Relaxed point defects in Sc2GeN (P63/mmc)

Each is one defect in a periodic cell, named by the atoms that it adds and removes. Nearby atoms may have rearranged, and its site needn't be the most stable one. Unless it was free, the lattice is the bulk crystal's, which may come from another functional.

One interstitial Si atom (Ge18N18Sc36Si), relaxed in PBEsol with the lattice free:
73
Lattice="4.8278 8.362 0 4.8278 -8.362 0 0 0 -13.512" pbc="T T T"
N 0.002 -0.001 -13.475
N 3.225 0.003 -13.506
N 6.434 0.003 -13.506
N 1.616 2.788 -13.506
N 4.829 2.786 -13.494
N 8.042 2.788 -13.506
N 3.221 5.568 -13.506
N 6.438 5.568 -13.506
Sc 4.829 -4.603 -12.38
Sc 3.258 -1.881 -12.38
Sc 6.401 -1.881 -12.38
Sc 4.829 0.91 -12.302
Sc 3.205 3.724 -12.302
Sc 6.454 3.724 -12.302
Sc 1.601 0.923 -12.205
Sc 8.057 0.923 -12.205
Sc 4.829 6.514 -12.205
Ge 4.829 -6.026 -10.115
Ge 3.32 -3.66 -10.115
Ge 6.339 -3.66 -10.115
Ge 2.026 -1.17 -10.115
Ge 7.633 -1.17 -10.115
Ge 4.829 -1.045 -10.115
Si 0.002 -0.001 -10.115
Ge 3.398 1.96 -10.115
Ge 6.26 1.96 -10.115
Ge 4.829 4.439 -10.115
Sc 1.601 0.923 -8.025
Sc 8.057 0.923 -8.025
Sc 4.829 6.514 -8.025
Sc 4.829 -4.603 -7.851
Sc 3.258 -1.881 -7.851
Sc 6.401 -1.881 -7.851
Sc 4.829 0.91 -7.928
Sc 3.205 3.724 -7.928
Sc 6.454 3.724 -7.928
N 0.002 -0.001 -6.756
N 3.225 0.003 -6.724
N 6.434 0.003 -6.724
N 1.616 2.788 -6.724
N 4.829 2.786 -6.737
N 8.042 2.788 -6.724
N 3.221 5.568 -6.724
N 6.438 5.568 -6.724
N 4.829 -2.788 -6.623
Sc 4.829 -6.527 -5.562
Sc 1.592 -0.919 -5.562
Sc 8.067 -0.919 -5.562
Sc 3.196 -3.731 -5.467
Sc 6.463 -3.731 -5.467
Sc 4.829 -0.902 -5.467
Sc 3.206 1.849 -5.55
Sc 6.453 1.849 -5.55
Sc 4.829 4.661 -5.55
Ge 4.829 -4.703 -3.359
Ge 3.172 -1.831 -3.359
Ge 6.487 -1.831 -3.359
Ge 1.558 0.897 -3.359
Ge 8.101 0.897 -3.359
Ge 4.829 1.059 -3.359
Ge 3.333 3.65 -3.359
Ge 6.325 3.65 -3.359
Ge 4.829 6.564 -3.359
Sc 3.196 -3.731 -1.251
Sc 6.463 -3.731 -1.251
Sc 4.829 -0.902 -1.251
Sc 4.829 -6.527 -1.156
Sc 1.592 -0.919 -1.156
Sc 8.067 -0.919 -1.156
Sc 3.206 1.849 -1.168
Sc 6.453 1.849 -1.168
Sc 4.829 4.661 -1.168
N 4.829 -2.788 -0.095
